Relaxed surfaces of LiAl3P2Te2 (P-4m2)

Miller indices refer to the conventional cell with roughly a = 4.0 Å, c = 12.3 Å. A slab's termination, or an adsorbate's site, needn't be the most stable one. Unless it was free, the lattice is the bulk crystal's, which may come from another functional.

A (100) slab (9 Al, 3 Li, 6 P and 6 Te atoms), relaxed in r2SCAN+rVV10 with the first 8 atoms held:
24
Lattice="4.0194 0 0 0 12.095 0 0 0 24.3084" pbc="T T F"
Li 0 0 11.149
P 2.01 4.734 11.149
Al 0 6.048 11.149
Te 2.01 10.315 11.149
Te 0 1.78 13.159
Al 2.01 3.419 13.159
P 0 7.361 13.159
Al 2.01 8.676 13.159
Te 2.01 9.929 6.777
P 2.01 4.692 7.109
Li 0 11.691 7.25
Al 0 5.743 7.686
Te 0 1.742 9.025
Al 2.01 8.746 9.023
Al 2.01 3.419 9.085
P 0 7.457 9.259
P 2.01 4.755 15.096
Al 0 6.092 15.18
Te 2.01 10.354 15.247
Li 0 0.095 15.391
Al 2.01 2.986 16.56
Al 2.01 8.246 16.716
P 0 7.175 17.263
Te 0 1.895 17.709

A (113) slab (30 Al, 10 Li, 20 P and 20 Te atoms), relaxed in r2SCAN+rVV10 with the first 30 atoms held:
80
Lattice="11.3685 0 0 2.8421 14.7983 0 0 0 25.8747" pbc="T T F"
Al 5.684 1.668 10.968
Al 11.369 1.668 10.968
P 4.263 14.574 11.373
P 9.947 14.574 11.373
Al 2.842 12.68 11.776
Al 8.526 12.68 11.776
Te 4.263 10.522 11.993
Te 9.947 10.522 11.993
Li 2.842 8.248 12.129
Li 8.526 8.248 12.129
Te 4.263 5.974 12.265
Te 9.947 5.974 12.265
Al 2.842 3.816 12.482
Al 8.526 3.816 12.482
P 4.263 1.922 12.886
P 9.947 1.922 12.886
Al 2.842 0.03 13.291
Al 8.526 0.03 13.291
P 7.105 12.936 13.696
P 12.79 12.936 13.696
Al 5.684 11.042 14.099
Al 11.369 11.042 14.099
Te 7.105 8.884 14.316
Te 12.79 8.884 14.316
Li 5.684 6.61 14.452
Li 11.369 6.61 14.452
Te 1.421 4.337 14.588
Te 7.105 4.337 14.588
Al 5.684 2.179 14.805
Al 11.369 2.179 14.805
Te 10.828 14.18 6.834
Te 4.4 14.14 7.029
Te 4.318 9.191 7.127
Te 9.927 9.271 7.089
Li 3.288 11.589 7.475
Li 9.122 11.845 7.474
Al 13.334 14.449 7.713
P 10.093 5.194 8.144
P 4.402 5.152 8.186
Al 3.378 7.233 8.347
Al 9.049 7.289 8.323
P 4.394 1.383 9.019
Al 3.284 3.377 9.147
Al 8.855 3.509 9.061
P 9.895 1.408 9.174
Li 11.167 9.941 9.427
Al 11.149 14.449 9.414
Al 5.689 14.461 9.415
Li 5.585 10.024 9.462
Te 7.224 12.297 9.502
Te 12.811 12.337 9.559
Te 7.056 7.724 9.908
Te 12.723 7.717 9.889
Al 5.699 5.49 10.114
Al 11.389 5.475 10.117
P 1.404 3.572 10.569
P 7.092 3.586 10.587
P 1.411 0.297 15.162
P 7.103 0.311 15.173
Al 2.84 13.193 15.637
Al 8.505 13.237 15.642
P 4.21 11.258 15.945
P 10.055 11.454 16.009
Li 8.712 4.584 16.641
Al 2.741 9.393 16.606
Al 8.748 9.631 16.577
Al 3.169 0.444 16.697
Al 8.899 0.371 16.698
Li 3.085 4.704 16.663
Te 4.25 7.112 16.874
Al 6.65 8.008 17.042
Te 9.221 7.12 17.132
Te 4.547 2.549 17.168
Te 10.243 2.511 17.17
Al 6.031 11.59 17.349
Al 11.964 11.439 17.49
P 7.216 13.548 17.601
P 12.991 13.518 17.62
P 7.175 9.872 18.292
P 12.724 9.568 18.365

A (213) slab (21 Al, 7 Li, 14 P and 14 Te atoms), relaxed in r2SCAN+rVV10 with the first 21 atoms held:
56
Lattice="8.9876 0 0 -1.7975 13.2427 0 0 0 25.2768" pbc="T T F"
Te 8.089 1.302 10.567
Al 5.393 9.915 10.663
Al 2.696 7.148 10.913
P 3.595 11.48 10.949
P 0.899 8.716 11.198
Li 0 3.66 11.484
Te 7.19 5.652 11.58
Al 6.291 0.171 12.055
Te 4.494 2.034 12.209
Al 1.798 10.647 12.305
Al -0.899 7.88 12.554
P 0 12.212 12.591
P 6.291 9.448 12.84
Li 5.393 4.392 13.126
Te 3.595 6.384 13.222
Al 2.696 0.903 13.697
Te 0.899 2.766 13.851
Al 7.19 11.379 13.947
Al 4.494 8.612 14.196
P 5.393 12.944 14.233
P 2.696 10.18 14.481
Te 4.354 13.098 6.855
P 1.649 10.172 7.571
Al 5.595 11.083 7.757
P -0.978 7.433 7.921
Al 3.712 9.356 7.939
Li 7.519 1.779 8.036
Te 6.331 4.217 8.038
Te 2.59 0.613 8.674
Al 2.634 12.008 8.689
Al -0.359 5.467 8.893
Al 0.052 9.215 9.018
Al 6.255 6.601 9.186
P 7.239 10.825 9.399
Li 4.103 2.777 9.518
P 4.439 7.955 9.648
Te 1.979 4.802 9.763
Al -0.81 12.772 10.413
Te 0.029 7.072 14.877
Li 1.882 5.064 15.068
Al 8.045 1.573 15.374
Te 6.315 3.577 15.738
Al 3.7 12.089 15.654
P 3.555 0.424 15.905
Al 1.1 9.202 16.012
P -0.757 10.713 15.953
Al 4.017 2.678 16.518
Li 7.22 6.096 16.598
Te 5.241 7.972 16.682
Al -0.368 12.869 16.653
Al 6.215 10.331 17.011
P 8.483 0.592 17.498
Te 2.437 4.208 17.651
P 5.092 12.205 17.686
Li 2.978 6.946 18.066
Te 1.494 9.116 18.471

A (201) slab (18 Al, 6 Li, 12 P and 12 Te atoms), relaxed in r2SCAN+rVV10 with the first 18 atoms held:
48
Lattice="4.0194 0 0 0 24.5217 0 0 0 25.8632" pbc="T T F"
Li 0 11.273 10.803
Te 0 0.768 11.095
Al 2.01 2.384 11.364
P 2.01 15.943 11.579
Al 0 17.238 11.794
P 0 6.273 12.01
Al 2.01 7.571 12.225
Te 2.01 21.448 12.494
Li 0 23.204 12.786
Te 0 12.699 13.078
Al 2.01 14.316 13.346
P 2.01 3.353 13.562
Al 0 4.648 13.777
P 0 18.204 13.992
Al 2.01 19.502 14.208
Te 2.01 8.858 14.476
Li 0 10.614 14.768
Te 0 0.109 15.06
Te 0 1.589 6.67
P 2.01 16.519 7.611
Al 2.01 2.589 7.867
P 0 6.741 7.92
Te 2.01 21.917 8.189
Al 0 17.445 8.341
Al 2.01 7.737 8.605
Li 0 23.683 8.728
Te 0 13.292 8.972
Al 2.01 14.908 9.344
P 2.01 4.023 9.675
Al 0 5.343 9.808
P 0 18.943 10.138
Al 2.01 20.253 10.133
Te 2.01 9.515 10.446
Al 2.01 1.756 15.367
P 2.01 15.264 15.484
Al 0 16.57 15.753
P 0 5.716 15.869
Al 2.01 6.94 16.316
Al 2.01 13.085 16.272
Te 2.01 20.742 16.585
Li 0 22.494 16.692
Al 0 3.78 17.151
P 2.01 2.636 17.547
Te 0 12.012 17.472
Al 2.01 18.399 17.66
P 0 17.267 18.006
Li 0 9.316 18.289
Te 2.01 7.663 18.743

A (313) slab (27 Al, 9 Li, 18 P and 18 Te atoms), relaxed in r2SCAN+rVV10 with the first 27 atoms held:
72
Lattice="12.7104 0 0 1.271 12.6819 0 0 0 24.9595" pbc="T T F"
P 9.533 9.886 10.556
Al 1.271 11.332 10.767
Te 10.804 0.404 10.88
Li 2.542 2.293 10.951
Te 0.636 4.182 11.022
Al 5.084 5.936 11.135
P 3.178 7.382 11.346
Al 7.626 8.825 11.557
P 5.72 10.268 11.768
Al 10.168 11.714 11.979
Te 6.991 0.786 12.092
Li 11.439 2.675 12.163
Te 9.533 4.564 12.234
Al 1.271 6.318 12.348
P 12.075 7.764 12.558
Al 3.813 9.207 12.769
P 1.907 10.651 12.981
Al 6.355 12.097 13.191
Te 3.178 1.168 13.305
Li 7.626 3.057 13.375
Te 5.72 4.946 13.446
Al 10.168 6.7 13.56
P 8.262 8.146 13.77
Al 12.71 9.589 13.982
P 10.804 11.033 14.193
Al 2.542 12.479 14.403
Te 12.075 1.551 14.517
Te 10.593 9.845 6.385
Te 12.39 3.3 6.915
Li 1.296 1.348 7.399
P 1.529 6.667 7.662
Al 12.186 8.228 7.745
Te 7.128 12.09 8.037
Al 3.619 5.742 8.135
P 4.247 9.446 8.06
Te 8.282 3.549 8.219
Al 9.152 10.563 8.35
Li 10.527 2.134 8.475
Al 5.39 7.566 8.508
Al 12.703 5.124 8.661
P 10.887 6.641 9
Al 2.503 8.265 9.197
Li 6.589 1.846 9.421
P 13.254 9.53 9.467
Al 5.205 10.96 9.524
Te 1.939 0.018 9.62
Te 4.391 3.784 9.656
Al 8.868 5.453 9.741
P 7.006 7.009 10.145
Al 11.412 8.406 10.463
Te 1.89 5.167 14.692
Al 6.355 7.067 14.846
P 4.542 8.582 14.816
Li 3.906 3.302 14.932
Al 9.029 9.93 15.25
P 7 11.363 15.421
Al 10.141 0.118 15.622
Li 12.368 4.02 15.736
Al 3.06 7.142 15.897
Al 4.804 10.603 15.902
Te 8.3 2.009 16.033
Te 10.332 5.827 16.109
P 0.985 8.524 16.09
Al 6.036 0.832 16.322
Al 11.501 8.028 16.667
P 3.09 11.935 16.657
Al 1.129 10.698 16.842
Te 5.384 6.528 17.31
Li 6.318 3.942 17.44
P 10.249 9.8 17.388
Te 4.318 2.183 17.464
P 11.762 11.479 17.558

A (312) slab (27 Al, 9 Li, 18 P and 18 Te atoms), relaxed in r2SCAN+rVV10 with the first 27 atoms held:
72
Lattice="12.7104 0 0 5.0842 12.3593 0 0 0 25.199" pbc="T T F"
Te 14.617 11.271 10.606
Li 1.271 0.784 10.862
Al 10.168 6.964 10.862
Te 12.075 2.657 11.117
P 8.262 8.38 11.213
Al 3.813 4.391 11.402
Al 12.71 9.798 11.565
P 14.617 5.81 11.754
Te 10.804 11.532 11.85
Li 10.168 1.046 12.105
Al 6.355 7.225 12.105
Te 8.262 2.919 12.361
P 4.449 8.641 12.457
Al 12.71 4.653 12.646
Al 8.897 10.059 12.809
P 10.804 6.071 12.997
Te 6.991 11.793 13.094
Li 6.355 1.307 13.349
Al 15.252 7.487 13.349
Te 4.449 3.18 13.605
P 13.346 8.902 13.701
Al 8.897 4.914 13.89
Al 5.084 10.321 14.052
P 6.991 6.333 14.241
Te 15.888 12.055 14.337
Li 2.542 1.569 14.593
Al 11.439 7.748 14.593
Li 4.791 9.296 7.238
Te 11.786 1.928 7.345
P 6.805 7.706 7.484
Te 9.449 10.883 7.757
Al 8.915 6.888 7.912
P 13.255 5.184 8.039
Te 7.194 2.187 8.212
Al 10.637 8.698 8.265
Li 9.514 0.864 8.582
Al 11.316 4.103 8.738
P 15.888 7.931 8.71
Al 13.763 3.063 8.751
Al 5.186 6.822 8.876
Al 7.658 9.345 9.045
Te 5.66 11.05 9.205
Li 5.451 0.468 9.354
P 9.393 5.206 9.428
Al 14.023 6.704 9.603
Te 3.326 2.349 9.746
Al 7.535 3.877 10.043
P 12.101 8.136 10.024
Al 16.538 9.522 10.327
P 5.771 5.433 10.623
P 9.5 9.163 14.92
Te 13.249 3.357 14.961
Al 5.145 5.22 15.2
Al 13.995 10.559 15.345
P 3.118 6.537 15.475
Al 7.608 7.976 15.809
Te 7.006 0.027 15.865
Al 13.628 5.7 15.862
Te 9.467 3.455 16.077
P 5.765 9.453 16.131
Al 9.852 11.148 16.095
Li 11.417 1.465 16.273
Al 3.68 8.543 16.553
Al 5.715 11.789 16.739
P 11.968 7.008 16.789
Al 9.975 5.807 16.958
Li 7.085 2.626 17.071
Te 3.159 0.133 17.467
P 14.748 9.812 17.498
Te 6.089 5.185 17.734
P 8.046 6.814 17.814
Te 16.193 11.741 18.316

A (201) slab (36 Al, 12 Li, 24 P and 24 Te atoms), relaxed in r2SCAN+rVV10 with the first 34 atoms held:
96
Lattice="8.0388 0 0 0 24.5217 0 0 0 26.155" pbc="T T F"
Te 2.01 9.516 11.095
Te 6.029 9.516 11.095
Li 0 11.273 11.387
Li 4.019 11.273 11.387
Te 0 0.768 11.679
Te 4.019 0.768 11.679
Al 2.01 2.384 11.947
Al 6.029 2.384 11.947
P 2.01 15.943 12.163
P 6.029 15.943 12.163
Al 0 17.238 12.378
Al 4.019 17.238 12.378
P 0 6.273 12.593
P 4.019 6.273 12.593
Al 2.01 7.571 12.809
Al 6.029 7.571 12.809
Te 2.01 21.448 13.078
Te 6.029 21.448 13.078
Li 0 23.204 13.369
Li 4.019 23.204 13.369
Te 0 12.699 13.661
Te 4.019 12.699 13.661
Al 2.01 14.316 13.93
Al 6.029 14.316 13.93
P 2.01 3.353 14.145
P 6.029 3.353 14.145
Al 0 4.648 14.361
Al 4.019 4.648 14.361
P 0 18.204 14.576
P 4.019 18.204 14.576
Al 2.01 19.502 14.791
Al 6.029 19.502 14.791
Te 2.01 8.858 15.06
Te 6.029 8.858 15.06
Te 2.01 9.839 6.79
Te 4.024 1.636 7.264
Te 8.035 1.636 7.264
Li 0.346 11.68 7.552
Li 3.674 11.68 7.552
P 2.01 16.581 8.162
P 6.029 16.594 8.155
Al 2.01 2.661 8.44
Al 6.029 2.673 8.45
P 0.021 6.807 8.539
P 3.999 6.807 8.539
Al 2.01 8.165 8.785
Te 2.01 21.919 8.761
Te 6.029 21.918 8.76
Al 0.002 17.538 8.91
Al 4.018 17.538 8.91
Al 6.029 7.714 9.171
Li -0.001 23.701 9.267
Li 4.02 23.701 9.267
Te 4.028 13.373 9.604
Te 8.03 13.373 9.604
Al 2.01 15.024 9.916
Al 6.029 15.039 9.907
P 2.01 4.041 10.281
P 6.029 4.051 10.292
Al 0.011 5.392 10.361
Al 4.008 5.392 10.361
P 0 18.962 10.741
P 4.019 18.962 10.741
Al 2.01 20.294 10.709
Al 6.029 20.294 10.708
Li 4.068 10.614 15.616
Li 7.991 10.614 15.616
Te 0.002 0.074 15.746
Te 4.018 0.074 15.746
Al 6.029 1.743 15.949
Al 2.01 1.746 15.954
P 2.01 15.307 16.057
P 6.029 15.292 16.065
Al 2.01 6.697 16.385
Al 4.022 16.598 16.352
Al 8.036 16.598 16.352
P 4.092 5.704 16.523
P 7.966 5.704 16.523
Al 6.029 7.146 17.037
Te 2.01 20.726 17.171
Te 6.029 20.727 17.17
Al 6.029 13.327 17.285
Al 2.01 13.365 17.309
Li 0 22.472 17.367
Li 4.019 22.472 17.367
Al 4.022 3.734 17.756
Al 8.036 3.734 17.756
P 2.01 2.613 18.15
P 6.029 2.603 18.143
Te 0.005 12.029 18.172
Te 4.015 12.029 18.172
Al 2.01 18.392 18.263
Al 6.029 18.391 18.26
P 0 17.263 18.61
P 4.019 17.263 18.61
Te 6.029 8.145 19.251

A (215) slab (48 Al, 16 Li, 32 P and 32 Te atoms), relaxed in r2SCAN+rVV10 with the first 48 atoms held:
128
Lattice="15.0687 0 0 0 17.9752 0 0 0 25.8429" pbc="T T F"
P 13.949 0 11.056
Al 12.359 7.19 11.118
P 13.949 8.988 11.056
Al 12.359 16.178 11.118
Te 2.859 0.899 11.458
Te 7.326 1.798 11.499
Te 2.859 9.886 11.458
Te 7.326 10.785 11.499
Al 1.008 8.089 11.714
Al 1.008 17.076 11.714
Li 5.361 0 11.839
Li 5.361 8.988 11.839
P 11.305 2.696 11.901
P 11.305 11.684 11.901
Al 9.713 0.899 11.964
Al 9.713 9.886 11.964
P 15.021 3.595 12.499
P 15.021 12.583 12.499
Al 13.431 1.798 12.561
Al 13.431 10.785 12.561
Te 3.932 4.494 12.901
Te 8.398 5.393 12.942
Te 3.932 13.481 12.901
Te 8.398 14.38 12.942
Al 2.08 2.696 13.157
Al 2.08 11.684 13.157
Li 6.433 3.595 13.282
P 12.377 6.291 13.344
Li 6.433 12.583 13.282
P 12.377 15.279 13.344
Al 10.785 4.494 13.407
Al 10.785 13.481 13.407
P 1.024 7.19 13.942
P 1.024 16.178 13.942
Al 14.503 5.393 14.004
Al 14.503 14.38 14.004
Te 5.004 8.089 14.344
Te 5.004 17.076 14.344
Te 9.47 0 14.384
Te 9.47 8.988 14.384
Al 3.153 6.291 14.6
Al 3.153 15.279 14.6
Li 7.505 7.19 14.725
Li 7.505 16.178 14.725
P 13.449 0.899 14.787
P 13.449 9.886 14.787
Al 11.857 8.089 14.85
Al 11.857 17.076 14.85
Te 14.417 8.207 6.832
Te 14.417 17.195 6.832
P 8.391 0.868 7.59
P 8.391 9.855 7.59
Li 0.012 5.815 7.801
Li 0.012 14.802 7.801
Al 12.239 7.234 7.877
Al 12.239 16.222 7.877
P 11.881 1.937 8.169
P 11.881 10.924 8.169
Te 5.335 2.765 8.338
Te 0.585 2.909 8.323
Te 5.335 11.752 8.338
Te 0.585 11.897 8.323
Al 10.447 0.124 8.46
Al 10.447 9.111 8.46
Al 8.019 2.91 8.638
Al 8.019 11.897 8.638
Al 13.869 0.982 8.777
Al 13.869 9.97 8.777
Li 2.904 1.747 8.884
P 9.348 4.749 8.869
Li 2.904 10.735 8.884
P 9.348 13.737 8.869
Al 6.716 0.526 9.095
Al 6.716 9.514 9.095
Al 11.296 3.647 9.63
P 12.914 5.474 9.575
Al 11.296 12.634 9.63
P 12.914 14.462 9.575
Te 1.8 6.33 9.932
Te 6.088 7.105 9.929
Te 1.8 15.318 9.932
Te 6.088 16.092 9.929
Li 4.266 4.915 10.014
Li 4.266 13.903 10.014
Al 15.02 4.512 10.287
Al 15.02 13.499 10.287
Al 8.603 6.304 10.42
Al 8.603 15.291 10.42
P 10.205 8.065 10.617
P 10.205 17.053 10.617
P 2.083 1.731 15.418
P 2.083 10.719 15.418
Al 0.469 8.928 15.478
Al 0.469 17.916 15.478
Te 10.677 3.594 16.032
Te 10.677 12.582 16.032
Al 4.178 0.791 16.144
P 14.379 4.562 16.087
Al 4.178 9.779 16.144
P 14.379 13.55 16.087
Li 8.78 1.797 16.177
Te 6.167 2.64 16.237
Li 8.78 10.784 16.177
Te 6.167 11.627 16.237
Al 13.115 2.607 16.483
Al 13.115 11.595 16.483
P 2.89 5.128 16.783
P 2.89 14.116 16.783
Al 1.153 3.373 16.884
Al 1.153 12.361 16.884
Al 5.147 4.846 16.988
Al 5.147 13.834 16.988
Al 14.07 6.507 17.288
Al 14.07 15.495 17.288
Te 11.783 7.679 17.513
Te 11.783 16.666 17.513
Li 10.19 5.628 17.569
Li 10.19 14.615 17.569
Al 2.515 7.225 17.672
Al 2.515 16.212 17.672
P 0.467 8.178 17.767
P 0.467 17.165 17.767
Te 6.314 6.93 17.937
Te 6.314 15.918 17.937
P 4.349 8.519 18.216
P 4.349 17.507 18.216
Te 14.555 2.494 18.742
Te 14.555 11.482 18.742

A (213) slab (42 Al, 14 Li, 28 P and 28 Te atoms), relaxed in r2SCAN+rVV10 with the first 42 atoms held:
112
Lattice="13.3642 0 0 2.4177 17.8119 0 0 0 25.7522" pbc="T T F"
P 12.101 3.799 10.949
Al 7.929 5.273 10.913
P 13.31 12.705 10.949
Al 9.138 14.179 10.913
P 9.725 6.843 11.198
P 10.934 15.749 11.198
Li 4.835 8.414 11.484
Li 6.044 17.32 11.484
Te 5.842 1.021 11.58
Te 7.051 9.927 11.58
Al 0.533 2.649 12.055
Al 1.741 11.555 12.055
Te 2.62 4.179 12.209
Te 3.829 13.085 12.209
Al 11.518 5.693 12.305
Al 12.726 14.599 12.305
P 13.31 7.263 12.591
Al 9.138 8.737 12.554
P 14.519 16.169 12.591
Al 10.347 17.643 12.554
P 9.725 1.401 12.84
P 10.934 10.307 12.84
Li 4.835 2.972 13.126
Li 6.044 11.878 13.126
Te 7.051 4.485 13.222
Te 8.26 13.391 13.222
Al 1.741 6.113 13.697
Al 2.95 15.019 13.697
Al 11.518 0.251 13.947
Te 3.829 7.643 13.851
Al 12.726 9.157 13.947
Te 5.038 16.549 13.851
P 13.31 1.821 14.233
Al 9.138 3.295 14.196
P 14.519 10.727 14.233
Al 10.347 12.201 14.196
P 10.934 4.865 14.481
P 12.142 13.771 14.481
Li 6.044 6.436 14.767
Li 7.253 15.342 14.767
Te 8.26 7.949 14.863
Te 9.469 16.855 14.863
Te 13.655 2.82 6.953
P 12.353 14.799 7.491
P 11.006 5.881 7.615
Te 13.23 10.781 7.568
Al 11.459 1.92 7.813
P 7.493 0.026 7.858
Te 4.654 2.852 7.887
P 8.719 8.949 7.927
Li 2.647 10.47 7.976
Al 10.33 14 8.038
Al 9.908 3.959 8.094
Te 5.66 10.941 8.078
Li 2.381 1.554 8.157
Al 8.725 15.973 8.303
Al 12.749 4.703 8.677
Te 1.439 6.318 8.676
Al 13.684 13.357 8.714
Te 2.562 14.841 8.67
Al 6.696 8.561 8.901
Al 11.607 16.584 8.941
Al 10.366 7.677 8.99
Al 6.564 1.76 9.141
Al 8.107 10.82 9.145
P 11.011 0.263 9.418
P 12.261 9.314 9.425
Li 3.483 4.675 9.492
Li 4.726 13.323 9.535
P 9.821 12.326 9.618
P 8.391 3.312 9.72
Te 5.739 6.366 9.798
Te 6.845 15.193 9.922
Al 15.203 16.775 10.343
Al 14.021 8.044 10.42
Te 2.684 9.671 10.534
Te 1.404 0.667 10.551
Al 10.299 2.204 10.698
Al 11.573 11.148 10.722
Al 1.711 0.769 15.384
Al 2.875 9.599 15.354
Al 12.696 3.729 15.592
Te 5.108 10.991 15.649
Al 13.874 12.515 15.63
Te 3.896 2.294 15.707
P 1.183 5.384 15.92
Al 10.261 6.57 15.898
P 2.308 14.181 15.874
P 11.93 8.249 16.03
Al 11.494 15.583 16.007
P 13.303 17.259 16.08
Al 3.413 4.706 16.408
Te 8.065 2.448 16.519
Li 7.463 9.899 16.502
Al 4.362 13.273 16.528
Li 5.848 0.584 16.728
Al 14.038 7.567 16.67
Te 9.597 11.56 16.705
Al 15.383 16.381 16.719
Al 10.424 1.582 16.971
Al 11.834 10.345 17.009
Al 5.882 16.938 17.268
Te 5.193 6.057 17.506
P 1.876 9.356 17.505
P 3.616 17.764 17.515
P 13.847 11.156 17.694
P 11.885 3.213 17.764
Li 7.639 4.785 17.787
Li 9.029 13.986 17.972
Te 6.116 14.305 17.967
Te 10.478 5.293 18.242
Te 11.347 15.11 18.465

A (211) slab (18 Al, 6 Li, 12 P and 12 Te atoms), relaxed in r2SCAN+rVV10 with the first 18 atoms held:
48
Lattice="8.9876 0 0 -3.595 12.2279 0 0 0 24.8032" pbc="T T F"
Te 4.494 11.524 10.561
Al 6.291 4.571 10.686
Te 1.798 2.95 10.927
Al 0 7.303 11.189
P 4.494 6.004 11.382
Al 2.696 10.035 11.691
P -1.798 8.734 11.885
Li 0 1.321 12.078
Te 0.899 11.788 12.339
Al 2.696 4.835 12.464
Te 7.19 3.214 12.705
Al 5.393 7.567 12.967
P 0.899 6.268 13.16
Al -0.899 10.3 13.469
P 3.595 8.998 13.663
Li 5.393 1.585 13.856
Te -2.696 12.052 14.117
Al -0.899 5.099 14.242
Te 0.978 2.491 7.151
P 2.647 5.632 7.865
Al 3.219 3.459 8.293
P 5.249 8.401 8.295
Li 8.002 0.993 8.396
Al -1.686 7.477 8.37
Te -0.956 11.421 8.498
Al 0.204 9.18 8.65
Al 0.846 4.517 8.813
Te 5.613 2.664 8.883
Al 3.657 7.047 9.402
P -0.953 5.7 9.681
Al -2.666 9.814 9.857
Li 3.776 0.999 10.196
P 1.832 8.479 10.156
Te 3.483 3.525 14.679
P 6.334 6.488 14.813
Al 1.88 7.819 14.794
Al 4.429 10.521 15.259
P -0.056 9.239 15.457
Al 4.31 5.743 15.644
Al -2.199 8.39 16.033
Te 6.228 0.061 16.117
Li 1.516 1.963 16.191
Te -0.191 4.192 16.55
Al 0.301 11.257 16.659
P 3.239 7.393 16.804
P 4.82 9.028 17.08
Li 7.092 2.347 17.281
Te 2.32 0.117 18.154
